Relaxed crystal structures

BiMnVO5 (P-1), relaxed in r2SCAN+U+rVV10:
{"group": "P-1", "cell": {"a": 5.325, "b": 6.879, "c": 6.938, "alpha": 109.63, "beta": 108.75, "gamma": 95.94}, "sites": [["Bi", "2i", 0.0887, 0.2569, 0.0262], ["Mn", "2i", 0.3239, 0.8639, 0.722], ["V", "2i", 0.3456, 0.3206, 0.6178], ["O", "2i", 0.095, 0.2871, 0.3697], ["O", "2i", 0.2199, 0.1563, 0.7247], ["O", "2i", 0.2654, 1.0006, 0.0524], ["O", "2i", 0.37, 0.7413, 0.4162], ["O", "2i", 0.4316, 0.5851, 0.7952]]}

BiMnO3 (Pnma), relaxed in r2SCAN+U+rVV10:
{"group": "Pnma", "cell": {"a": 5.862, "b": 7.592, "c": 5.408}, "sites": [["Bi", "4c", 0.0659, 0.25, 0.9901], ["Mn", "4b", 0, 0, 0.5], ["O", "4c", 0.4721, 0.25, 0.0957], ["O", "8d", 0.3198, 0.0435, 0.7084]]}

MnVO4 (C2/c), relaxed in r2SCAN+U+rVV10:
{"group": "C2/c", "cell": {"a": 5.615, "b": 8.097, "c": 6.314, "beta": 94.75}, "sites": [["Mn", "4a", 0, 0, 0], ["V", "4e", 0, 0.3549, 0.25], ["O", "8f", 0.0028, 0.2344, 0.0352], ["O", "8f", 0.2404, 0.9776, 0.2337]]}

MnVO4 (C2/m), relaxed in r2SCAN+U+rVV10:
{"group": "C2/m", "cell": {"a": 11.567, "b": 3.69, "c": 6.86, "beta": 106.45}, "sites": [["Mn", "4i", 0.2048, 0, 0.301], ["V", "4i", 0.1009, 0, 0.7369], ["O", "4i", 0.131, 0, 0.9821], ["O", "4i", 0.2604, 0, 0.6665], ["O", "4i", 0.0526, 0, 0.3544], ["O", "4i", 0.3706, 0, 0.3038]]}

MnVO4 (C2/m), relaxed in r2SCAN+U+rVV10:
{"group": "C2/m", "cell": {"a": 11.316, "b": 3.695, "c": 7.01, "beta": 103.29}, "sites": [["V", "4i", 0.1847, 0, 0.2419], ["Mn", "4i", 0.1069, 0, 0.6921], ["O", "4i", 0.1279, 0, 0.0098], ["O", "4i", 0.2774, 0, 0.7027], ["O", "4i", 0.0667, 0, 0.3634], ["O", "4i", 0.3596, 0, 0.2956]]}

MnVO4 (C2/m), relaxed in r2SCAN+U+rVV10:
{"group": "C2/m", "cell": {"a": 11.501, "b": 3.683, "c": 8.723, "beta": 130.04}, "sites": [["Mn", "4i", 0.3029, 0, 0.3083], ["V", "4i", 0.976, 0, 0.2528], ["O", "4i", 0.1369, 0, 0.9886], ["O", "4i", 0.844, 0, 0.3291], ["O", "4i", 0.1547, 0, 0.3362], ["O", "4i", 0.4762, 0, 0.3179]]}

Mn2V4O13 (C2/m), relaxed in r2SCAN+U+rVV10:
{"group": "C2/m", "cell": {"a": 11.531, "b": 3.644, "c": 12.162, "beta": 117.78}, "sites": [["Mn", "4i", 0.3412, 0, 0.3875], ["V", "4i", 0.0185, 0, 0.342], ["V", "4i", 0.1664, 0, 0.0349], ["O", "4i", 0.9467, 0, 0.1934], ["O", "4i", 0.8728, 0, 0.3913], ["O", "4i", 0.1821, 0, 0.3928], ["O", "4i", 0.5104, 0, 0.3887], ["O", "4i", 0.2367, 0, 0.1829], ["O", "4i", 0.3183, 0, -0.0011], ["O", "2a", 0, 0, 0]]}

Mn2O3 (Cmcm), relaxed in r2SCAN+U+rVV10:
{"group": "Cmcm", "cell": {"a": 2.843, "b": 9.463, "c": 7.003}, "sites": [["Mn", "4a", 0, 0, 0], ["Mn", "4c", 0, 0.2546, 0.25], ["O", "4c", 0, 0.9197, 0.25], ["O", "8f", 0, 0.6302, 0.4413]]}
